Relaxed structures from a DFT study of the etch step (*N)2(*NH)SiF + H2O(g) → (*N)2SiF(OH)···*NH2 (H2O adding across the Si-N back bond (to *NH)) on β-Si3N4(0001) with 6.0 OH and 6.0 NH per nm²

They can include metastable forms, forms that only their symmetry keeps from distorting, and reference structures, such as a clean host or a free molecule. Many lattices were held, and may come from another functional. Learned potentials proposed many of the starting structures, and made any amorphous part.

A slab (1 F, 37 H, 60 N, 9 O and 45 Si atoms), relaxed in r2SCAN+rVV10 with the first 60 atoms held:
152
Lattice="13.1581 0 0 -6.5791 11.3953 0 0 0 25" pbc="T T F"
H 10.907 0.976 6
H 6.859 1.361 6
H 1.971 1.461 6
H 4.328 4.775 6
H 0.28 5.159 6
H 8.55 5.26 6
H -2.251 8.573 6
H 6.859 8.958 6
H 1.971 9.058 6
H 4.546 1.866 6.36
H -0.657 2.727 6.36
H 9.269 3.005 6.359
H -2.033 5.664 6.36
H 5.922 6.525 6.36
H 2.689 6.803 6.359
H 4.546 9.463 6.36
H -0.657 10.323 6.36
H -3.89 10.602 6.359
N 8.772 0 7.197
Si 10.487 0.212 7.197
Si 7.731 1.379 7.197
Si 1.52 2.207 7.197
N -0.203 2.392 7.197
N 4.609 2.426 7.197
N 8.752 2.779 7.197
N 2.193 3.798 7.197
Si 3.908 4.011 7.197
Si 1.152 5.177 7.197
Si 8.099 6.006 7.197
N -1.97 6.225 7.197
N 6.376 6.191 7.197
N 2.173 6.577 7.197
N -4.386 7.597 7.197
Si -2.672 7.809 7.197
Si 7.731 8.975 7.197
Si 1.52 9.804 7.197
N -0.203 9.989 7.197
N 4.609 10.023 7.197
N -4.406 10.375 7.197
N 4.386 0 8.649
N 10.985 1.02 8.649
N 1.97 1.372 8.649
N 6.783 1.406 8.649
Si 5.059 1.591 8.649
Si -1.152 2.42 8.649
Si 9.251 3.586 8.649
N -2.193 3.799 8.649
N 4.406 4.818 8.649
N 0.203 5.205 8.649
N 8.549 5.171 8.649
Si -1.52 5.389 8.649
Si 5.427 6.218 8.649
Si 2.672 7.384 8.649
N 4.386 7.597 8.649
N -2.173 8.617 8.649
N 1.97 8.969 8.649
N 6.782 9.003 8.649
Si 5.059 9.188 8.649
Si -1.152 10.017 8.649
Si -3.908 11.183 8.649
Si 10.503 0.189 10.098
Si 7.752 1.373 10.086
Si 1.508 2.185 10.147
N -0.221 2.411 10.087
N 4.626 2.419 10.094
N 8.763 2.784 10.092
N 2.19 3.779 10.132
Si 3.906 3.998 10.097
Si 1.161 5.172 10.097
Si 8.074 6.013 10.096
N -1.955 6.223 10.092
N 6.349 6.188 10.103
N 2.178 6.58 10.094
N -4.385 7.597 10.119
Si -2.665 7.807 10.1
Si 7.746 8.993 10.098
Si 1.503 9.797 10.1
N -0.219 9.996 10.1
N 4.625 10.003 10.104
N -4.384 10.389 10.101
N 2.209 11.383 10.117
N 6.83 1.393 11.535
Si -1.223 2.454 11.475
Si 9.213 3.615 11.548
N 4.358 4.815 11.546
N 8.493 5.174 11.548
Si -1.501 5.408 11.549
N 1.939 8.953 11.548
N 6.806 9.008 11.547
N 11.017 0.998 11.561
N 1.871 1.339 11.623
Si 5.116 1.61 11.551
N 10.926 3.833 11.604
N 0.22 5.187 11.553
Si 5.398 6.191 11.566
Si 2.664 7.381 11.56
N -2.158 8.599 11.55
Si 5.092 9.168 11.56
Si -1.169 10.02 11.566
Si -3.911 11.201 11.581
N 4.395 0.03 11.657
N 4.382 7.593 11.661
N 4.745 2.542 12.935
N -0.262 2.601 12.936
N -4.37 10.279 12.937
Si 10.489 0.194 13.017
Si 7.753 1.34 13.002
N 8.774 2.718 12.951
Si 3.862 3.998 13.015
Si 1.183 5.096 13.016
Si 8.096 6.007 13.021
N -2.011 6.249 12.959
N 6.393 6.204 12.976
N 2.194 6.478 12.958
Si -2.696 7.831 13.019
Si 7.745 8.947 13.015
Si 1.538 9.8 13.011
N -0.162 10.017 12.97
N 4.582 10.018 12.972
N 8.769 7.575 13.149
N 2.215 11.377 13.131
N 2.158 3.684 13.217
Si 1.537 2.001 13.254
H -0.403 3.524 13.361
H 4.335 1.902 13.616
H -0.794 2.028 13.599
H 9.518 2.697 13.646
H -2.488 5.627 13.614
H 2.966 6.402 13.623
H 6.087 6.919 13.637
H 4.086 9.395 13.612
H -0.469 10.722 13.643
H -3.734 10.382 13.722
F 2.873 1.346 14.07
H -0.561 5.768 14.167
H 1.873 8.014 14.244
H 6.021 9.548 14.201
O 10.996 1.03 14.336
O 6.8 1.306 14.327
H 6.119 1.997 14.286
H 8.392 4.228 14.273
O 4.287 4.899 14.318
O 0.146 5.105 14.287
H 5.212 5.19 14.255
O 8.627 5.168 14.319
O -2.22 8.661 14.338
O 6.758 8.922 14.318
H -1.306 8.978 14.258
O 2.072 8.963 14.308
O 0.641 1.059 14.393
H 11.873 0.789 14.692
H 1.222 0.485 14.902

A slab (1 F, 37 H, 60 N, 9 O and 45 Si atoms), relaxed in r2SCAN+rVV10 with the first 60 atoms held:
152
Lattice="13.1581 0 0 -6.5791 11.3953 0 0 0 25" pbc="T T F"
H 10.907 0.976 6
H 6.859 1.361 6
H 1.971 1.461 6
H 4.328 4.775 6
H 0.28 5.159 6
H 8.55 5.26 6
H -2.251 8.573 6
H 6.859 8.958 6
H 1.971 9.058 6
H 4.546 1.866 6.36
H -0.657 2.727 6.36
H 9.269 3.005 6.359
H -2.033 5.664 6.36
H 5.922 6.525 6.36
H 2.689 6.803 6.359
H 4.546 9.463 6.36
H -0.657 10.323 6.36
H -3.89 10.602 6.359
N 8.772 0 7.197
Si 10.487 0.212 7.197
Si 7.731 1.379 7.197
Si 1.52 2.207 7.197
N -0.203 2.392 7.197
N 4.609 2.426 7.197
N 8.752 2.779 7.197
N 2.193 3.798 7.197
Si 3.908 4.011 7.197
Si 1.152 5.177 7.197
Si 8.099 6.006 7.197
N -1.97 6.225 7.197
N 6.376 6.191 7.197
N 2.173 6.577 7.197
N -4.386 7.597 7.197
Si -2.672 7.809 7.197
Si 7.731 8.975 7.197
Si 1.52 9.804 7.197
N -0.203 9.989 7.197
N 4.609 10.023 7.197
N -4.406 10.375 7.197
N 4.386 0 8.649
N 10.985 1.02 8.649
N 1.97 1.372 8.649
N 6.783 1.406 8.649
Si 5.059 1.591 8.649
Si -1.152 2.42 8.649
Si 9.251 3.586 8.649
N -2.193 3.799 8.649
N 4.406 4.818 8.649
N 0.203 5.205 8.649
N 8.549 5.171 8.649
Si -1.52 5.389 8.649
Si 5.427 6.218 8.649
Si 2.672 7.384 8.649
N 4.386 7.597 8.649
N -2.173 8.617 8.649
N 1.97 8.969 8.649
N 6.782 9.003 8.649
Si 5.059 9.188 8.649
Si -1.152 10.017 8.649
Si -3.908 11.183 8.649
N 8.768 -0.001 10.111
Si 10.487 0.2 10.1
Si 7.741 1.391 10.096
Si 1.509 2.216 10.088
N -0.218 2.388 10.102
N 4.616 2.412 10.098
N 8.767 2.791 10.1
N 2.193 3.804 10.117
Si 3.914 3.999 10.096
Si 1.158 5.193 10.099
Si 8.086 6.007 10.099
N -1.966 6.204 10.101
N 6.36 6.196 10.098
N 2.186 6.59 10.098
N -4.385 7.597 10.122
Si -2.663 7.794 10.101
Si 7.739 8.986 10.098
Si 1.501 9.806 10.095
N -0.224 9.994 10.101
N 4.61 10.007 10.098
N -4.397 10.392 10.1
N 1.989 1.398 11.534
N 6.802 1.432 11.547
N 4.42 4.796 11.545
N 1.94 8.97 11.544
N 6.793 9.016 11.544
N 10.983 0.99 11.555
Si 5.084 1.589 11.558
Si -1.161 2.388 11.571
Si 9.25 3.602 11.566
N 0.219 5.23 11.551
N 8.522 5.172 11.551
Si -1.503 5.381 11.568
Si 5.416 6.208 11.56
Si 2.661 7.402 11.561
N -2.165 8.591 11.551
Si 5.074 9.183 11.557
Si -1.169 10.001 11.566
Si -3.91 11.2 11.562
N 4.389 0.004 11.661
N -2.187 3.789 11.665
N 4.382 7.597 11.658
N -0.134 2.38 12.942
N -4.426 10.34 12.941
Si 10.477 0.223 13.033
Si 7.74 1.353 13.009
Si 1.545 2.249 12.957
N 4.577 2.455 12.963
N 8.764 2.73 12.972
Si 3.9 4.032 13.014
Si 1.142 5.162 13.022
Si 8.116 6.018 13.018
N -2.023 6.245 12.964
N 6.41 6.22 12.968
N 2.178 6.532 12.966
Si -2.695 7.827 13.024
Si 7.731 8.968 13.01
Si 1.53 9.814 13.007
N -0.171 10.015 12.97
N 4.565 10.026 12.982
N 2.203 3.812 13.14
N 2.192 11.388 13.112
N 8.763 7.603 13.153
H 9.528 2.651 13.645
H -2.47 5.624 13.64
H 2.946 6.443 13.632
H 6.109 6.941 13.627
H 4.032 9.406 13.597
H -0.478 10.723 13.638
H 4.186 1.827 13.661
H -3.804 10.448 13.737
H -0.565 2.808 13.756
H 5.918 9.508 14.047
F 2.063 1.423 14.245
H 8.448 4.235 14.245
H 5.273 5.216 14.235
H 1.87 8.037 14.244
O 10.906 1.087 14.333
O 6.763 1.311 14.319
H 6.076 1.994 14.28
O 4.359 4.893 14.321
O 0.185 5.133 14.338
O 8.632 5.186 14.323
H -0.547 5.768 14.277
O -2.227 8.674 14.335
H -1.309 8.981 14.262
O 2.067 8.987 14.31
O 6.709 8.97 14.295
H 11.708 0.793 14.835
H 0.711 0.616 15.346
H 6.666 10.64 15.57
O -0.094 0.191 15.67

A slab (1 F, 37 H, 60 N, 9 O and 45 Si atoms), relaxed in r2SCAN+rVV10 with the first 60 atoms held:
152
Lattice="13.1581 0 0 -6.5791 11.3953 0 0 0 25" pbc="T T F"
H 10.907 0.976 6
H 6.859 1.361 6
H 1.971 1.461 6
H 4.328 4.775 6
H 0.28 5.159 6
H 8.55 5.26 6
H -2.251 8.573 6
H 6.859 8.958 6
H 1.971 9.058 6
H 4.546 1.866 6.36
H -0.657 2.727 6.36
H 9.269 3.005 6.359
H -2.033 5.664 6.36
H 5.922 6.525 6.36
H 2.689 6.803 6.359
H 4.546 9.463 6.36
H -0.657 10.323 6.36
H -3.89 10.602 6.359
N 8.772 0 7.197
Si 10.487 0.212 7.197
Si 7.731 1.379 7.197
Si 1.52 2.207 7.197
N -0.203 2.392 7.197
N 4.609 2.426 7.197
N 8.752 2.779 7.197
N 2.193 3.798 7.197
Si 3.908 4.011 7.197
Si 1.152 5.177 7.197
Si 8.099 6.006 7.197
N -1.97 6.225 7.197
N 6.376 6.191 7.197
N 2.173 6.577 7.197
N -4.386 7.597 7.197
Si -2.672 7.809 7.197
Si 7.731 8.975 7.197
Si 1.52 9.804 7.197
N -0.203 9.989 7.197
N 4.609 10.023 7.197
N -4.406 10.375 7.197
N 4.386 0 8.649
N 10.985 1.02 8.649
N 1.97 1.372 8.649
N 6.783 1.406 8.649
Si 5.059 1.591 8.649
Si -1.152 2.42 8.649
Si 9.251 3.586 8.649
N -2.193 3.799 8.649
N 4.406 4.818 8.649
N 0.203 5.205 8.649
N 8.549 5.171 8.649
Si -1.52 5.389 8.649
Si 5.427 6.218 8.649
Si 2.672 7.384 8.649
N 4.386 7.597 8.649
N -2.173 8.617 8.649
N 1.97 8.969 8.649
N 6.782 9.003 8.649
Si 5.059 9.188 8.649
Si -1.152 10.017 8.649
Si -3.908 11.183 8.649
Si 10.487 0.199 10.096
Si 7.739 1.389 10.095
Si 1.51 2.214 10.09
N -0.219 2.387 10.104
N 4.611 2.411 10.097
N 8.764 2.788 10.095
N 2.192 3.804 10.118
Si 3.914 4.001 10.097
Si 1.16 5.196 10.099
Si 8.085 6.008 10.095
N -1.963 6.203 10.101
N 6.359 6.193 10.098
N 2.188 6.593 10.101
N -4.381 7.593 10.107
Si -2.663 7.792 10.098
Si 7.741 8.979 10.098
Si 1.5 9.803 10.1
N -0.224 9.997 10.1
N 4.619 10.013 10.101
N -4.4 10.39 10.1
N 2.189 11.393 10.12
N 10.957 1.018 11.55
N 1.978 1.392 11.539
N 6.791 1.428 11.543
N 4.419 4.796 11.547
N 8.519 5.17 11.543
N -2.16 8.589 11.545
N 6.803 8.987 11.543
Si 5.069 1.583 11.556
Si -1.163 2.4 11.568
Si 9.246 3.606 11.553
N 0.221 5.225 11.551
Si -1.5 5.385 11.568
Si 5.417 6.211 11.562
Si 2.67 7.407 11.567
N 1.938 8.971 11.552
Si 5.091 9.189 11.564
Si -1.17 10 11.564
Si -3.923 11.19 11.57
N -2.19 3.795 11.669
N 4.388 7.602 11.659
N -2.2 11.394 11.665
N 4.582 10.079 12.931
Si 10.45 0.213 12.989
Si 7.718 1.361 13.004
Si 1.534 2.24 12.965
N -0.15 2.365 12.953
N 4.568 2.45 12.963
N 8.747 2.735 12.957
Si 3.894 4.03 13.013
Si 1.145 5.163 13.022
Si 8.117 6.016 13.009
N -2.009 6.245 12.969
N 6.41 6.214 12.973
N 2.18 6.532 12.968
Si -2.693 7.824 13.014
Si 7.72 8.95 13.025
Si 1.534 9.804 13.022
N -0.17 10.016 12.965
N -4.443 10.334 12.952
N 8.753 0.001 13.148
N 2.195 3.805 13.142
N 8.775 7.588 13.113
H 9.524 2.668 13.612
H -2.474 5.625 13.634
H 2.944 6.453 13.641
H 6.11 6.933 13.636
H -0.485 10.713 13.64
H 4.162 1.821 13.651
H -3.801 10.423 13.735
H -0.56 2.842 13.752
H 4.488 9.499 13.758
H 8.427 4.232 14.225
H 5.268 5.219 14.223
O 10.906 1.084 14.338
O 6.758 1.342 14.327
F 2.054 1.416 14.251
H 6.052 2.006 14.265
O 4.358 4.884 14.322
O 0.182 5.132 14.336
O 8.638 5.177 14.312
H -0.553 5.764 14.259
H 1.853 8.044 14.285
O -2.233 8.675 14.327
O 6.747 8.861 14.319
H -1.313 8.976 14.259
O 2.03 8.996 14.346
H 6.6 9.718 14.805
H 12.463 0.366 15.058
H 10.3 0.926 15.073
H 0.808 0.251 15.323
O 6.545 11.217 15.522

A slab (1 F, 37 H, 60 N, 9 O and 45 Si atoms), relaxed in r2SCAN+rVV10 with the first 60 atoms held:
152
Lattice="13.1581 0 0 -6.5791 11.3953 0 0 0 25" pbc="T T F"
H 10.907 0.976 6
H 6.859 1.361 6
H 1.971 1.461 6
H 4.328 4.775 6
H 0.28 5.159 6
H 8.55 5.26 6
H -2.251 8.573 6
H 6.859 8.958 6
H 1.971 9.058 6
H 4.546 1.866 6.36
H -0.657 2.727 6.36
H 9.269 3.005 6.359
H -2.033 5.664 6.36
H 5.922 6.525 6.36
H 2.689 6.803 6.359
H 4.546 9.463 6.36
H -0.657 10.323 6.36
H -3.89 10.602 6.359
N 8.772 0 7.197
Si 10.487 0.212 7.197
Si 7.731 1.379 7.197
Si 1.52 2.207 7.197
N -0.203 2.392 7.197
N 4.609 2.426 7.197
N 8.752 2.779 7.197
N 2.193 3.798 7.197
Si 3.908 4.011 7.197
Si 1.152 5.177 7.197
Si 8.099 6.006 7.197
N -1.97 6.225 7.197
N 6.376 6.191 7.197
N 2.173 6.577 7.197
N -4.386 7.597 7.197
Si -2.672 7.809 7.197
Si 7.731 8.975 7.197
Si 1.52 9.804 7.197
N -0.203 9.989 7.197
N 4.609 10.023 7.197
N -4.406 10.375 7.197
N 4.386 0 8.649
N 10.985 1.02 8.649
N 1.97 1.372 8.649
N 6.783 1.406 8.649
Si 5.059 1.591 8.649
Si -1.152 2.42 8.649
Si 9.251 3.586 8.649
N -2.193 3.799 8.649
N 4.406 4.818 8.649
N 0.203 5.205 8.649
N 8.549 5.171 8.649
Si -1.52 5.389 8.649
Si 5.427 6.218 8.649
Si 2.672 7.384 8.649
N 4.386 7.597 8.649
N -2.173 8.617 8.649
N 1.97 8.969 8.649
N 6.782 9.003 8.649
Si 5.059 9.188 8.649
Si -1.152 10.017 8.649
Si -3.908 11.183 8.649
Si 10.486 0.199 10.096
Si 7.74 1.39 10.095
Si 1.508 2.216 10.087
N -0.219 2.388 10.102
N 4.61 2.411 10.097
N 8.765 2.79 10.098
N 2.192 3.805 10.121
Si 3.914 4.001 10.096
Si 1.16 5.197 10.099
Si 8.086 6.007 10.097
N -1.964 6.204 10.101
N 6.36 6.195 10.098
N 2.19 6.591 10.101
N -4.382 7.594 10.113
Si -2.663 7.793 10.098
Si 7.739 8.981 10.098
Si 1.501 9.805 10.098
N -0.224 9.997 10.1
N 4.619 10.011 10.101
N -4.401 10.391 10.101
N 2.188 11.393 10.111
N 10.961 1.009 11.543
N 1.98 1.395 11.537
N 6.793 1.433 11.544
N 4.419 4.8 11.546
N 8.521 5.169 11.546
N -2.162 8.591 11.547
N 1.937 8.971 11.547
N 6.802 8.997 11.547
Si 5.075 1.585 11.556
Si -1.169 2.391 11.565
Si 9.247 3.601 11.562
N 0.221 5.23 11.552
Si -1.501 5.382 11.567
Si 5.417 6.216 11.561
Si 2.67 7.41 11.565
Si 5.086 9.198 11.571
Si -1.167 10.001 11.566
Si -3.919 11.195 11.567
N 4.382 0 11.668
N -2.189 3.793 11.667
N 4.389 7.606 11.665
N -0.144 2.378 12.945
N 4.585 10.08 12.949
Si 10.458 0.23 13.015
Si 7.726 1.36 13.007
Si 1.537 2.256 12.951
N 4.564 2.453 12.959
N 8.752 2.737 12.971
Si 3.898 4.034 13.011
Si 1.145 5.171 13.022
Si 8.117 6.015 13.01
N -2.011 6.242 12.97
N 6.41 6.217 12.972
N 2.183 6.536 12.968
Si -2.691 7.822 13.014
Si 7.729 8.954 13.017
Si 1.539 9.814 13.015
N -0.17 10.013 12.969
N -4.445 10.346 12.957
N 8.755 0.003 13.113
N 2.2 3.814 13.146
N -4.384 7.591 13.117
H 9.52 2.647 13.638
H -2.481 5.622 13.631
H 2.947 6.456 13.639
H 6.105 6.934 13.633
H -0.475 10.726 13.633
H 4.178 1.824 13.657
H -0.556 2.876 13.729
H 4.355 9.474 13.731
H -3.779 10.406 13.723
H 8.453 4.232 14.227
H 5.276 5.214 14.224
H -1.314 8.994 14.239
O 10.853 1.115 14.326
O 6.749 1.329 14.32
F 2.036 1.425 14.253
H 6.061 2.01 14.268
O 4.365 4.883 14.324
O 0.182 5.137 14.336
O 8.637 5.183 14.317
H -0.561 5.76 14.251
H 1.857 8.045 14.26
O -2.23 8.678 14.325
O 6.778 8.863 14.339
O 2.046 8.995 14.332
H 6.497 9.717 14.712
H 11.691 0.868 14.763
H 0.764 0.432 15.086
O 13.118 0.045 15.471
H 0.087 0.069 16.425

A slab (1 F, 37 H, 60 N, 9 O and 45 Si atoms), relaxed in r2SCAN+rVV10 with the first 60 atoms held:
152
Lattice="13.1581 0 0 -6.5791 11.3953 0 0 0 25" pbc="T T F"
H 10.907 0.976 6
H 6.859 1.361 6
H 1.971 1.461 6
H 4.328 4.775 6
H 0.28 5.159 6
H 8.55 5.26 6
H -2.251 8.573 6
H 6.859 8.958 6
H 1.971 9.058 6
H 4.546 1.866 6.36
H -0.657 2.727 6.36
H 9.269 3.005 6.359
H -2.033 5.664 6.36
H 5.922 6.525 6.36
H 2.689 6.803 6.359
H 4.546 9.463 6.36
H -0.657 10.323 6.36
H -3.89 10.602 6.359
N 8.772 0 7.197
Si 10.487 0.212 7.197
Si 7.731 1.379 7.197
Si 1.52 2.207 7.197
N -0.203 2.392 7.197
N 4.609 2.426 7.197
N 8.752 2.779 7.197
N 2.193 3.798 7.197
Si 3.908 4.011 7.197
Si 1.152 5.177 7.197
Si 8.099 6.006 7.197
N -1.97 6.225 7.197
N 6.376 6.191 7.197
N 2.173 6.577 7.197
N -4.386 7.597 7.197
Si -2.672 7.809 7.197
Si 7.731 8.975 7.197
Si 1.52 9.804 7.197
N -0.203 9.989 7.197
N 4.609 10.023 7.197
N -4.406 10.375 7.197
N 4.386 0 8.649
N 10.985 1.02 8.649
N 1.97 1.372 8.649
N 6.783 1.406 8.649
Si 5.059 1.591 8.649
Si -1.152 2.42 8.649
Si 9.251 3.586 8.649
N -2.193 3.799 8.649
N 4.406 4.818 8.649
N 0.203 5.205 8.649
N 8.549 5.171 8.649
Si -1.52 5.389 8.649
Si 5.427 6.218 8.649
Si 2.672 7.384 8.649
N 4.386 7.597 8.649
N -2.173 8.617 8.649
N 1.97 8.969 8.649
N 6.782 9.003 8.649
Si 5.059 9.188 8.649
Si -1.152 10.017 8.649
Si -3.908 11.183 8.649
Si 10.493 0.185 10.087
Si 7.751 1.376 10.086
N -0.216 2.397 10.083
N 4.629 2.42 10.095
N 8.77 2.782 10.093
N 2.198 3.781 10.122
Si 3.912 4 10.092
Si 1.164 5.164 10.096
Si 8.083 6.015 10.096
N -1.948 6.22 10.102
N 6.359 6.2 10.094
N 2.172 6.581 10.098
N -4.385 7.599 10.112
Si -2.666 7.807 10.101
Si 7.745 8.994 10.098
Si 1.494 9.795 10.099
N -0.226 9.995 10.103
N 4.618 10.002 10.101
N -4.399 10.403 10.109
N 2.202 11.38 10.116
Si 1.516 2.185 10.151
N 10.998 0.99 11.549
N 6.825 1.386 11.532
Si -1.208 2.426 11.476
Si 9.233 3.613 11.55
N 4.391 4.832 11.524
N 8.513 5.172 11.544
N -2.196 8.623 11.543
N 6.792 8.991 11.539
N 1.901 1.376 11.638
Si 5.111 1.606 11.551
N 10.952 3.813 11.627
N 0.229 5.143 11.56
Si -1.492 5.404 11.566
Si 5.417 6.213 11.554
Si 2.653 7.383 11.564
N 1.929 8.954 11.55
Si 5.084 9.169 11.556
Si -1.189 10.021 11.563
Si -3.928 11.217 11.596
N 4.384 0.033 11.663
N 4.372 7.596 11.666
N -0.219 2.437 12.925
N 4.776 2.558 12.939
N 8.766 2.714 12.942
N -1.962 6.296 12.929
N -4.45 10.307 12.945
Si 10.448 0.19 12.98
Si 7.74 1.343 12.998
Si 3.933 4.037 12.993
Si 1.19 5.089 13.003
Si 8.123 6.002 13.024
N 6.414 6.215 12.957
N 2.163 6.501 12.974
Si -2.692 7.832 13.019
Si 7.728 8.932 13.01
Si 1.507 9.789 13.01
N -0.185 10.011 12.968
N 4.565 10.026 12.968
N 8.771 7.579 13.142
N 2.186 11.365 13.139
N 2.246 3.741 13.166
Si 1.634 2.108 13.292
H -0.442 3.292 13.448
H -0.639 1.745 13.565
H 4.369 1.926 13.627
H 9.51 2.696 13.637
H 2.948 6.412 13.624
H 6.117 6.936 13.617
H 4.071 9.392 13.598
H -0.502 10.701 13.649
H -1.883 5.793 13.806
H -3.879 10.466 13.769
F 2.903 1.206 13.954
O 10.988 1.109 14.245
H 5.26 5.247 14.231
H 1.843 8.015 14.246
H 6.02 9.533 14.221
O 6.808 1.317 14.34
H 6.138 2.019 14.298
H 8.353 4.22 14.265
O 4.342 4.931 14.306
O 0.147 4.992 14.286
O 8.583 5.158 14.34
O -2.239 8.659 14.349
H -1.313 8.939 14.296
O 6.732 8.877 14.31
O 2.044 8.965 14.317
O 0.921 1.944 14.853
H 0.5 4.438 14.996
H 10.884 0.752 15.132
H 1.551 1.603 15.493

A slab (1 F, 37 H, 60 N, 9 O and 45 Si atoms), relaxed in r2SCAN+rVV10 with the first 60 atoms held:
152
Lattice="13.1581 0 0 -6.5791 11.3953 0 0 0 25" pbc="T T F"
H 10.907 0.976 6
H 6.859 1.361 6
H 1.971 1.461 6
H 4.328 4.775 6
H 0.28 5.159 6
H 8.55 5.26 6
H -2.251 8.573 6
H 6.859 8.958 6
H 1.971 9.058 6
H 4.546 1.866 6.36
H -0.657 2.727 6.36
H 9.268 3.005 6.359
H -2.033 5.664 6.36
H 5.922 6.525 6.36
H 2.69 6.803 6.359
H 4.546 9.463 6.36
H -0.657 10.323 6.36
H -3.89 10.602 6.359
N 8.772 0 7.197
Si 10.487 0.212 7.197
Si 7.731 1.378 7.197
Si 1.52 2.207 7.197
N -0.203 2.392 7.197
N 4.609 2.426 7.197
N 8.752 2.779 7.197
N 2.193 3.798 7.197
Si 3.908 4.011 7.197
Si 1.152 5.177 7.197
Si 8.099 6.006 7.197
N -1.97 6.225 7.197
N 6.376 6.19 7.197
N 2.173 6.577 7.197
N -4.386 7.597 7.197
Si -2.672 7.809 7.197
Si 7.731 8.975 7.197
Si 1.52 9.804 7.197
N -0.203 9.989 7.197
N 4.609 10.023 7.197
N -4.406 10.375 7.197
N 4.386 0 8.649
N 10.985 1.02 8.649
N 1.97 1.372 8.649
N 6.782 1.406 8.649
Si 5.059 1.591 8.649
Si -1.152 2.42 8.649
Si 9.251 3.586 8.649
N -2.193 3.798 8.649
N 4.406 4.818 8.649
N 0.203 5.205 8.649
N 8.549 5.171 8.649
Si -1.52 5.39 8.649
Si 5.427 6.218 8.649
Si 2.672 7.384 8.649
N 4.386 7.597 8.649
N -2.173 8.617 8.649
N 1.97 8.969 8.649
N 6.782 9.003 8.649
Si 5.059 9.188 8.649
Si -1.152 10.017 8.649
Si -3.908 11.183 8.649
Si 10.503 0.189 10.098
Si 7.752 1.373 10.086
Si 1.507 2.184 10.148
N -0.221 2.411 10.087
N 4.625 2.419 10.094
N 8.763 2.783 10.092
N 2.19 3.779 10.133
Si 3.906 3.998 10.098
Si 1.161 5.171 10.097
Si 8.074 6.013 10.097
N -1.954 6.223 10.092
N 6.349 6.189 10.104
N 2.178 6.58 10.094
N -4.385 7.596 10.119
Si -2.665 7.807 10.1
Si 7.746 8.992 10.098
Si 1.503 9.796 10.1
N -0.22 9.997 10.101
N 4.625 10.003 10.105
N -4.384 10.389 10.102
N 2.209 11.382 10.117
N 6.83 1.393 11.535
Si -1.223 2.453 11.474
Si 9.214 3.615 11.547
N 4.358 4.816 11.546
N 8.492 5.173 11.548
Si -1.5 5.407 11.55
N 1.938 8.953 11.55
N 6.805 9.006 11.548
N 11.017 0.997 11.561
N 1.87 1.339 11.624
Si 5.117 1.61 11.552
N 10.926 3.832 11.604
N 0.221 5.186 11.553
Si 5.398 6.191 11.567
Si 2.664 7.381 11.561
N -2.158 8.599 11.551
Si 5.092 9.167 11.56
Si -1.17 10.02 11.566
Si -3.912 11.202 11.582
N 4.394 0.03 11.658
N 4.381 7.593 11.662
N 4.748 2.544 12.935
N -0.261 2.596 12.934
N -4.374 10.28 12.938
Si 10.488 0.193 13.017
Si 7.754 1.341 13.002
N 8.775 2.718 12.95
Si 3.864 3.998 13.015
Si 1.183 5.095 13.016
Si 8.096 6.006 13.021
N -2.013 6.247 12.959
N 6.393 6.203 12.975
N 2.194 6.478 12.958
Si -2.696 7.83 13.019
Si 7.744 8.946 13.016
Si 1.536 9.8 13.011
N -0.164 10.019 12.971
N 4.582 10.018 12.972
N 8.768 7.574 13.149
N 2.215 11.376 13.132
N 2.161 3.684 13.218
Si 1.54 2.003 13.255
H -0.405 3.517 13.364
H 4.34 1.905 13.618
H -0.788 2.016 13.596
H 9.519 2.699 13.646
H -2.488 5.625 13.616
H 2.965 6.402 13.625
H 6.087 6.918 13.638
H 4.086 9.394 13.612
H -0.469 10.726 13.642
H -3.743 10.389 13.726
F 2.88 1.336 14.058
H -0.557 5.767 14.173
H 1.867 8.015 14.25
H 6.024 9.545 14.207
O 10.993 1.031 14.336
O 6.803 1.308 14.328
H 6.121 1.999 14.281
H 8.39 4.229 14.275
O 4.287 4.898 14.319
O 0.148 5.103 14.289
H 5.212 5.19 14.257
O 8.626 5.169 14.321
O -2.217 8.656 14.339
O 6.758 8.917 14.32
H -1.304 8.975 14.257
O 2.068 8.964 14.311
O 0.651 1.083 14.415
H 11.862 0.788 14.706
H 1.235 0.523 14.934
